Relaxed structures from a DFT study of In on Si's site next to a vacancy of Si in Si (Fd-3m)

They can include metastable forms, forms that only their symmetry keeps from distorting, and reference structures, such as a clean host or a free molecule. Many lattices were held, and may come from another functional. Learned potentials proposed many of the starting structures, and made any amorphous part.

A supercell with the defect (1 In and 214 Si atoms, charge +1), relaxed in r2SCAN:
215
Lattice="16.3327 0 0 0 0 16.3327 0 -16.3327 0" pbc="T T T"
Si 0.676 -15.657 0.678
Si 6.103 -15.656 0.66
Si 11.564 -15.654 0.685
Si 3.391 -12.942 0.662
Si 8.837 -12.934 0.676
Si 14.29 -12.931 0.681
Si 0.676 -10.23 0.66
Si 6.119 -10.214 0.676
Si 11.566 -10.208 0.679
Si 3.399 -7.496 0.676
Si 8.845 -7.487 0.68
Si 14.29 -7.484 0.685
Si 0.678 -4.769 0.686
Si 6.125 -4.767 0.679
Si 11.57 -4.763 0.687
Si 3.402 -2.043 0.681
Si 8.849 -2.042 0.685
Si 14.289 -2.044 0.686
Si 4.756 -14.294 2.03
Si 10.202 -14.29 2.04
Si 15.652 -14.292 2.041
Si 2.039 -11.577 2.03
Si 7.482 -11.57 2.04
Si 12.929 -11.565 2.043
Si 4.763 -8.85 2.039
Si 15.652 -8.852 2.035
Si 10.208 -8.845 2.044
Si 2.043 -6.131 2.04
Si 7.488 -6.125 2.044
Si 12.934 -6.119 2.049
Si 4.768 -3.403 2.043
Si 10.213 -3.398 2.049
Si 15.653 -3.402 2.045
Si 2.041 -0.681 2.041
Si 7.481 -0.681 2.035
Si 12.93 -0.679 2.045
Si 3.402 -15.654 3.399
Si 8.852 -15.652 3.409
Si 14.292 -15.652 3.404
Si 0.679 -12.93 3.399
Si 6.119 -12.935 3.395
Si 11.565 -12.929 3.401
Si 3.399 -10.213 3.395
Si 8.845 -10.208 3.401
Si 14.29 -10.202 3.404
Si 0.681 -7.481 3.41
Si 6.125 -7.488 3.401
Si 11.57 -7.483 3.405
Si 3.403 -4.768 3.401
Si 8.85 -4.763 3.405
Si 14.294 -4.756 3.415
Si 0.681 -2.041 3.404
Si 6.131 -2.043 3.404
Si 11.577 -2.039 3.414
Si 2.044 -14.289 4.758
Si 7.484 -14.29 4.759
Si 12.931 -14.29 4.763
Si 4.763 -11.57 4.757
Si 10.208 -11.566 4.765
Si 15.654 -11.564 4.759
Si 2.042 -8.849 4.76
Si 7.487 -8.845 4.765
Si 12.934 -8.837 4.768
Si 4.767 -6.125 4.765
Si 10.214 -6.119 4.768
Si 15.656 -6.103 4.784
Si 2.043 -3.402 4.763
Si 7.496 -3.399 4.768
Si 12.942 -3.391 4.782
Si 4.768 -0.679 4.759
Si 10.23 -0.676 4.784
Si 15.657 -0.676 4.766
Si 6.128 -15.656 6.123
Si 0.685 -15.648 6.122
Si 3.402 -12.931 6.121
Si 8.844 -12.93 6.122
Si 14.281 -12.919 6.113
Si 0.677 -10.205 6.122
Si 6.124 -10.209 6.121
Si 11.568 -10.2 6.124
Si 3.403 -7.489 6.122
Si 8.85 -7.483 6.124
Si 14.294 -7.473 6.133
Si 6.133 -4.765 6.124
Si 11.576 -4.757 6.131
Si 3.414 -2.052 6.113
Si 8.86 -2.039 6.133
Si 14.307 -2.026 6.147
Si 11.604 -15.645 6.16
Si 0.688 -4.728 6.16
Si 4.772 -14.284 7.478
Si 10.207 -14.29 7.487
Si 15.655 -14.275 7.474
Si 2.049 -11.561 7.478
Si 7.486 -11.566 7.486
Si 12.93 -11.563 7.485
Si 4.766 -8.847 7.486
Si 10.213 -8.836 7.49
Si 15.653 -8.842 7.485
Si 2.042 -6.126 7.487
Si 7.496 -6.12 7.49
Si 12.941 -6.104 7.497
Si 4.77 -3.403 7.485
Si 10.228 -3.392 7.497
Si 2.058 -0.678 7.473
Si 7.491 -0.68 7.485
Si 15.669 -3.334 7.556
Si 12.999 -0.664 7.556
Si 3.413 -15.669 8.828
Si 8.848 -15.652 8.849
Si 0.664 -12.919 8.828
Si 6.123 -12.933 8.847
Si 11.557 -12.918 8.836
Si 3.4 -10.21 8.847
Si 8.846 -10.202 8.844
Si 14.288 -10.2 8.844
Si 0.681 -7.485 8.849
Si 6.131 -7.487 8.844
Si 3.414 -4.776 8.836
Si 6.133 -2.045 8.844
Si 14.358 -15.594 8.921
Si 11.576 -7.472 8.85
Si 8.861 -4.756 8.85
Si 14.307 -4.741 8.864
Si 0.739 -1.975 8.92
Si 11.592 -2.025 8.864
Si 1.966 -14.367 10.143
Si 7.484 -14.293 10.207
Si 12.915 -14.27 10.217
Si 4.725 -11.607 10.202
Si 10.202 -11.564 10.213
Si 15.645 -11.563 10.203
Si 7.48 -8.853 10.213
Si 2.04 -8.848 10.207
Si 12.93 -8.841 10.208
Si 4.769 -6.131 10.212
Si 10.232 -6.101 10.215
Si 15.657 -6.123 10.212
Si 2.063 -3.418 10.217
Si 7.492 -3.403 10.208
Si 13.003 -3.33 10.227
Si 4.77 -0.688 10.203
Si 10.21 -0.676 10.212
In 0 -0.001 10.888
Si 6.123 -15.657 11.565
Si 11.563 -15.645 11.574
Si 3.33 -13.003 11.55
Si 8.841 -12.93 11.569
Si 14.27 -12.915 11.56
Si 0.676 -10.21 11.565
Si 6.101 -10.232 11.562
Si 11.564 -10.202 11.564
Si 3.402 -7.492 11.569
Si 8.853 -7.48 11.563
Si 14.293 -7.484 11.57
Si 0.688 -4.77 11.574
Si 6.131 -4.769 11.564
Si 11.607 -4.726 11.575
Si 3.418 -2.063 11.56
Si 8.848 -2.04 11.57
Si 14.366 -1.966 11.634
Si 15.594 -14.358 12.856
Si 4.741 -14.308 12.913
Si 10.2 -14.288 12.933
Si 2.025 -11.592 12.913
Si 7.472 -11.576 12.927
Si 12.918 -11.557 12.941
Si 4.756 -8.86 12.927
Si 10.202 -8.846 12.933
Si 15.652 -8.848 12.928
Si 2.045 -6.133 12.933
Si 7.487 -6.13 12.933
Si 12.933 -6.123 12.93
Si 4.776 -3.414 12.941
Si 10.21 -3.4 12.93
Si 15.669 -3.413 12.949
Si 1.975 -0.739 12.856
Si 7.485 -0.681 12.928
Si 12.919 -0.663 12.949
Si 3.334 -15.669 14.221
Si 0.664 -12.999 14.221
Si 8.842 -15.653 14.292
Si 14.276 -15.655 14.303
Si 6.104 -12.941 14.28
Si 11.563 -12.929 14.292
Si 3.392 -10.228 14.28
Si 8.837 -10.213 14.286
Si 14.29 -10.207 14.29
Si 0.68 -7.491 14.292
Si 6.12 -7.496 14.286
Si 11.566 -7.486 14.291
Si 3.403 -4.77 14.292
Si 8.847 -4.766 14.291
Si 14.284 -4.772 14.3
Si 0.677 -2.058 14.303
Si 6.125 -2.042 14.29
Si 11.561 -2.049 14.3
Si 2.026 -14.307 15.629
Si 7.473 -14.294 15.644
Si 4.757 -11.576 15.646
Si 15.644 -11.604 15.616
Si 2.039 -8.86 15.644
Si 4.728 -0.688 15.616
Si 12.919 -14.281 15.664
Si 10.199 -11.568 15.653
Si 7.483 -8.85 15.653
Si 12.93 -8.844 15.655
Si 4.765 -6.133 15.653
Si 10.209 -6.124 15.655
Si 15.656 -6.128 15.654
Si 2.051 -3.414 15.664
Si 7.489 -3.403 15.655
Si 12.931 -3.402 15.656
Si 10.205 -0.677 15.654
Si 15.648 -0.685 15.655
